Relaxed structures from a DFT study of gaseous GaHBr; name: bromohydridogallium

They can include metastable forms and fragments. An ion may have rearranged or come apart. Learned potentials proposed many of the starting structures.

The neutral form of GaHBr (1 Br, 1 Ga and 1 H atoms, doublet), relaxed in ωB97X-D3(BJ):
3
pbc="F F F"
Ga -0.628 -0.193 -0.284
H -0.986 0.672 1.008
Br 1.615 -0.479 -0.723

The cation of GaHBr (1 Br, 1 Ga and 1 H atoms, charge +1, singlet), relaxed in ωB97X-D3(BJ):
3
pbc="F F F"
Ga -0.156 0.077 0.122
H -1.293 0.616 0.967
Br 1.45 -0.693 -1.089

The anion of GaHBr (1 Br, 1 Ga and 1 H atoms, charge -1, singlet), relaxed in ωB97X-D3(BJ):
3
pbc="F F F"
Ga -0.892 -0.237 -0.388
H -0.755 0.673 1.047
Br 1.648 -0.436 -0.659
